Relaxed surfaces of MgBa6F14 (R-3)

Miller indices refer to the conventional cell with roughly a = 11.4 Å, c = 10.5 Å. A slab's termination, or an adsorbate's site, needn't be the most stable one. Unless it was free, the lattice is the bulk crystal's, which may come from another functional.

A (0001) slab (18 Ba, 42 F and 3 Mg atoms), relaxed in r2SCAN:
63
Lattice="11.0463 0 0 5.5231 9.5664 0 0 0 25.1393" pbc="T T F"
F 7.207 1.318 7.976
F 3.061 2.665 7.976
F 6.301 5.583 7.976
F 0 0 8.149
F 10.464 4.613 8.153
F 12.865 6.756 8.153
F 9.81 7.764 8.153
Ba 4.816 0.83 8.874
Ba 11.764 2.422 8.936
Ba 7.919 3.756 8.874
Ba 3.834 4.98 8.874
Ba 7.262 7.734 8.936
Ba 14.113 8.977 8.936
Mg 11.046 6.378 9.035
F 5.523 3.189 9.342
F 2.438 0.511 9.873
F 9.384 1.856 9.873
F 4.747 7.199 9.873
F 12.398 4.929 10.01
F 9.116 5.931 10.01
F 11.625 8.273 10.01
F 11.825 2.404 11.548
F 7.216 7.69 11.548
F 14.098 9.038 11.548
F 4.976 1.401 11.564
F 7.345 3.609 11.564
F 4.248 4.556 11.564
F 11.046 6.378 12.145
Ba 2.414 0.578 12.522
Ba 9.338 1.802 12.522
Ba 4.817 7.186 12.522
Mg 5.523 3.189 12.57
Ba 12.754 4.576 12.617
Ba 8.632 5.799 12.617
Ba 11.753 8.758 12.617
F 0 0 12.994
F 6.798 1.821 13.575
F 3.702 2.768 13.575
F 10.268 3.973 13.592
F 6.07 4.977 13.575
F 13.517 6.906 13.592
F 9.353 8.254 13.592
F 1.93 0.447 15.13
F 9.694 1.448 15.13
F 4.945 7.671 15.13
F 12.708 4.522 15.267
F 8.608 5.866 15.267
F 11.823 8.745 15.267
F 5.523 3.189 15.798
Mg 0 0 16.105
Ba 10.329 3.955 16.203
Ba 13.503 6.967 16.203
Ba 9.307 8.21 16.203
Ba 7.212 1.398 16.265
Ba 3.127 2.622 16.265
Ba 6.23 5.547 16.265
F 11.628 1.764 16.986
F 11.046 6.378 16.99
F 6.76 8.18 16.986
F 14.751 9.188 16.986
F 4.745 0.795 17.163
F 7.985 3.712 17.163
F 3.839 5.059 17.163
